Relaxed structures from a DFT study of Mn at the coincidence interface of Rh(111) with Al-terminated α-Al2O3(0001)

They can include metastable forms and reference structures, such as a clean host or a free molecule. Learned potentials proposed many of the starting structures, and made any amorphous part.

A periodic cell (Al32MnO48Rh84, net moment 0.9 μB), relaxed in r2SCAN with the first 28 atoms held:
165
Lattice="8.0621 4.6547 0 -8.0621 4.6547 0 0 0 24.9" pbc="T T T"
O 1.308 0.843 20.363
O 2.65 3.04 20.363
O 0.077 3.103 20.363
O -2.723 3.17 20.363
O 5.339 3.17 20.363
O -3.954 5.43 20.363
O -1.381 5.367 20.363
O 4.108 5.43 20.363
O 6.681 5.367 20.363
O 1.308 5.498 20.363
O 2.65 7.694 20.363
O 0.077 7.758 20.363
Al -1.342 2.329 20.955
Al -5.374 4.656 20.955
Al 2.689 4.656 20.955
Al -1.342 6.983 20.955
Rh 0.012 1.549 23.277
Rh 2.687 1.564 23.277
Rh -4.019 3.876 23.277
Rh -1.344 3.892 23.277
Rh 1.336 3.872 23.277
Rh 4.043 3.876 23.277
Rh 6.718 3.892 23.277
Rh -2.695 6.2 23.277
Rh 0.012 6.203 23.277
Rh 2.687 6.219 23.277
Rh 5.367 6.2 23.277
Rh 1.336 8.527 23.277
Rh -1.342 0.789 0.513
Rh -5.373 3.115 0.514
Rh -2.678 3.095 0.514
Rh -0.012 3.099 0.512
Rh 2.689 3.116 0.513
Rh -6.709 5.422 0.513
Rh -4.044 5.426 0.513
Rh -1.343 5.444 0.514
Rh 1.353 5.422 0.513
Rh 4.019 5.427 0.514
Rh -2.677 7.75 0.514
Rh -0.012 7.753 0.513
Rh -4.031 2.327 2.662
Rh -1.343 2.328 2.676
Rh 1.343 2.328 2.658
Rh 4.029 2.33 2.66
Rh -8.06 4.655 2.66
Rh -5.376 4.656 2.676
Rh -2.69 4.656 2.657
Rh -0.002 4.652 2.66
Rh 2.687 4.654 2.676
Rh 5.376 4.656 2.657
Rh -1.344 6.983 2.676
Rh 1.343 6.98 2.656
Rh -0.001 1.55 4.842
Rh -2.687 1.554 4.846
Rh 2.688 1.552 4.842
Rh -4.034 3.878 4.845
Rh -1.349 3.882 4.841
Rh 1.342 3.88 4.843
Rh 4.036 3.882 4.84
Rh -2.689 6.21 4.842
Rh -0.003 6.203 4.841
Rh 2.689 6.205 4.845
Rh -1.34 8.533 4.841
Rh 1.343 8.528 4.841
Rh -1.342 0.775 7.024
Rh -2.704 3.11 7.022
Rh -0.014 3.11 7.003
Rh 2.7 3.112 7.002
Rh 5.388 3.111 7.021
Rh -6.717 5.415 7.003
Rh -4.031 5.433 7.023
Rh -1.357 5.439 7.02
Rh 1.342 5.43 7.024
Rh 4.045 5.442 7.022
Rh -0.001 7.742 7.02
Rh 2.69 7.74 7.021
Rh 1.343 2.326 9.083
Rh -1.368 2.349 9.154
Rh 4.061 2.359 9.165
Rh -5.382 4.624 9.152
Rh -2.7 4.656 9.191
Rh -0.044 4.666 9.164
Rh 2.716 4.664 9.154
Rh 5.381 4.663 9.191
Rh -1.345 6.982 9.204
Rh 1.347 6.97 9.191
Rh 4.03 6.981 9.246
Rh 0.012 9.266 9.165
Rh -0.056 1.497 11.175
Rh 1.321 3.953 11.175
Rh -5.302 6.184 11.175
Rh -1.39 3.828 11.385
Rh 6.645 3.839 11.396
Rh -6.657 3.865 11.384
Rh -4.034 3.931 11.407
Rh 4.007 3.94 11.385
Rh -2.621 6.163 11.396
Rh 2.639 6.178 11.408
Rh 5.419 6.178 11.408
Rh -0.001 6.286 11.394
Mn 1.343 2.328 12.854
Al -4.03 2.328 13.418
Al 0.021 4.672 13.354
Al 8.038 4.664 13.354
Al -4.026 6.956 13.354
O -6.649 3.839 13.848
O -1.413 3.839 13.847
O 6.596 3.856 13.813
O -4.016 4.006 13.822
O 4.032 3.959 13.848
O -2.605 6.112 13.813
O 5.477 6.13 13.822
O 2.571 6.157 13.821
O 0.041 6.325 13.814
O 0.113 1.589 14.105
O 2.599 1.631 14.104
O 1.32 3.763 14.104
Al -1.343 6.983 14.783
Al -1.359 2.338 14.856
Al -5.376 4.636 14.856
Al 2.705 4.663 14.856
Al 5.377 4.649 15.048
Al -2.682 4.66 15.048
Al 1.337 6.984 15.048
Al 1.344 2.328 15.465
O -1.358 0.871 16.024
O -2.62 3.063 15.995
O -5.372 3.182 15.995
O -4.105 5.372 16.024
O 1.433 5.397 16.024
O 3.963 5.394 15.995
O -1.337 5.535 15.99
O -2.6 7.702 15.99
O -0.092 7.712 15.991
O -0.137 3.058 16.132
O 2.717 3.246 16.132
O -6.609 5.335 16.132
Al -4.03 2.328 16.924
Al -0.008 4.693 16.952
Al -3.993 6.972 16.952
Al -0.027 9.284 16.952
Al -1.349 2.337 17.45
Al -5.378 4.646 17.45
Al 2.699 4.656 17.449
Al -1.343 6.983 17.391
O 0.016 1.438 18.221
O 2.78 1.623 18.221
O -4.01 3.768 18.206
O 4.071 3.777 18.223
O 1.238 3.924 18.221
O 6.799 3.941 18.203
O -1.273 3.965 18.223
O 0.014 6.108 18.203
O -2.779 6.245 18.203
O 5.269 6.245 18.206
O 2.775 6.281 18.206
O 1.236 8.553 18.223
Al 1.345 2.329 19.261
Al -2.687 4.657 19.253
Al 5.378 4.655 19.253
Al 1.343 6.982 19.253
Al -4.03 2.328 19.501
Al 4.034 2.331 19.507
Al -8.059 4.653 19.507
Al -0.002 4.656 19.507

A periodic cell (Al32MnO48Rh84, net moment 1.7 μB), relaxed in r2SCAN with the first 28 atoms held:
165
Lattice="8.0621 4.6547 0 -8.0621 4.6547 0 0 0 24.9" pbc="T T T"
O 1.308 0.843 20.363
O 2.65 3.04 20.363
O 0.077 3.103 20.363
O -2.723 3.17 20.363
O 5.339 3.17 20.363
O -3.954 5.43 20.363
O -1.381 5.367 20.363
O 4.108 5.43 20.363
O 6.681 5.367 20.363
O 1.308 5.498 20.363
O 2.65 7.694 20.363
O 0.077 7.758 20.363
Al -1.342 2.329 20.955
Al -5.374 4.656 20.955
Al 2.689 4.656 20.955
Al -1.342 6.983 20.955
Rh 0.012 1.549 23.277
Rh 2.687 1.564 23.277
Rh -4.019 3.876 23.277
Rh -1.344 3.892 23.277
Rh 1.336 3.872 23.277
Rh 4.043 3.876 23.277
Rh 6.718 3.892 23.277
Rh -2.695 6.2 23.277
Rh 0.012 6.203 23.277
Rh 2.687 6.219 23.277
Rh 5.367 6.2 23.277
Rh 1.336 8.527 23.277
Rh -1.342 0.789 0.512
Rh -5.374 3.117 0.512
Rh -2.678 3.095 0.512
Rh -0.013 3.099 0.511
Rh 2.69 3.116 0.513
Rh -6.709 5.423 0.511
Rh -4.044 5.427 0.512
Rh -1.343 5.443 0.512
Rh 1.354 5.423 0.512
Rh 4.019 5.426 0.511
Rh -2.678 7.749 0.512
Rh -0.012 7.752 0.512
Rh -4.03 2.33 2.657
Rh -1.344 2.328 2.674
Rh 1.342 2.329 2.654
Rh 4.031 2.328 2.658
Rh -5.378 4.657 2.672
Rh -2.688 4.653 2.654
Rh 0.001 4.652 2.657
Rh 2.69 4.657 2.672
Rh 5.375 4.656 2.654
Rh 8.059 4.655 2.657
Rh -1.344 6.98 2.672
Rh 1.343 6.982 2.654
Rh 0.001 1.551 4.839
Rh 2.686 1.555 4.84
Rh -4.036 3.882 4.836
Rh -1.344 3.881 4.839
Rh 1.348 3.882 4.837
Rh 4.034 3.878 4.84
Rh -2.69 6.204 4.841
Rh 0.003 6.202 4.836
Rh 2.689 6.211 4.837
Rh 5.372 6.206 4.839
Rh -1.344 8.528 4.836
Rh 1.338 8.534 4.837
Rh -5.389 3.113 7.015
Rh -2.7 3.111 6.996
Rh 0.013 3.111 6.996
Rh 2.706 3.112 7.016
Rh -6.718 5.428 7.018
Rh -4.048 5.444 7.015
Rh -1.342 5.433 7.018
Rh 1.359 5.438 7.016
Rh 4.028 5.432 7.019
Rh 6.718 5.417 6.996
Rh -2.691 7.738 7.016
Rh -0.002 7.741 7.015
Rh -1.345 2.328 9.087
Rh 1.366 2.35 9.133
Rh 5.382 4.621 9.133
Rh -2.721 4.664 9.132
Rh 4.029 2.328 9.241
Rh -4.067 2.363 9.153
Rh -5.385 4.664 9.201
Rh 0.046 4.667 9.153
Rh 2.698 4.659 9.202
Rh -1.348 6.97 9.202
Rh 1.342 6.981 9.191
Rh -0.014 9.261 9.151
Rh 0.078 1.477 11.15
Rh -1.324 3.985 11.15
Rh 5.271 6.173 11.15
Rh 2.644 1.53 11.407
Rh 1.374 3.822 11.381
Rh -4.004 3.935 11.381
Rh 4.03 3.924 11.407
Rh 6.65 3.877 11.382
Rh -2.653 6.18 11.406
Rh 2.612 6.166 11.4
Rh 0 6.288 11.401
Rh 1.411 8.488 11.4
Mn -1.343 2.327 12.769
Al 0.023 0.021 13.361
Al 4.032 2.328 13.423
Al -0.028 4.664 13.362
Al 4.038 6.953 13.361
O 2.555 1.53 13.826
O 1.378 3.782 13.849
O 6.618 3.898 13.847
O -3.964 3.957 13.848
O 4.079 4.005 13.826
O -2.602 6.103 13.827
O 2.575 6.172 13.803
O 0.026 6.322 13.803
O 1.431 8.454 13.803
O -2.604 1.559 14.06
O -0.048 1.621 14.06
O -1.379 3.803 14.059
Al -5.366 4.645 14.783
Al 2.675 4.653 14.783
Al -1.339 6.994 14.782
Al 1.344 6.983 15.039
Al 1.352 2.334 15.115
Al 5.377 4.646 15.115
Al -2.696 4.659 15.115
Al -1.343 2.328 15.17
O -5.37 3.198 15.984
O 2.703 3.207 15.994
O -6.626 5.369 16.012
O -4.128 5.392 15.994
O 1.424 5.38 15.984
O 3.932 5.383 16.013
O -1.334 5.542 16.012
O -2.604 7.694 15.994
O -0.084 7.715 15.984
O -1.381 0.846 16.154
O -0.04 3.036 16.154
O -2.607 3.103 16.154
Al 4.032 2.328 16.93
Al 0.013 4.677 16.947
Al 4.007 6.982 16.948
Al 0.014 9.289 16.947
Al -5.377 4.659 17.397
Al 2.693 4.656 17.397
Al -1.344 6.978 17.397
Al -1.343 2.328 17.594
O 0.039 1.43 18.249
O 2.771 1.626 18.196
O -4.03 3.777 18.218
O 4.055 3.771 18.195
O 1.256 3.931 18.218
O 6.808 3.931 18.218
O -1.255 3.974 18.25
O 0.023 6.108 18.199
O -2.792 6.242 18.195
O 5.25 6.236 18.249
O 2.764 6.276 18.199
O 1.248 8.566 18.199
Al 1.345 6.983 19.243
Al 1.356 2.332 19.256
Al 5.373 4.645 19.256
Al -2.695 4.663 19.256
Al 4.032 2.328 19.495
Al 0.005 4.661 19.51
Al 4.026 6.983 19.51
Al 0.004 9.305 19.51
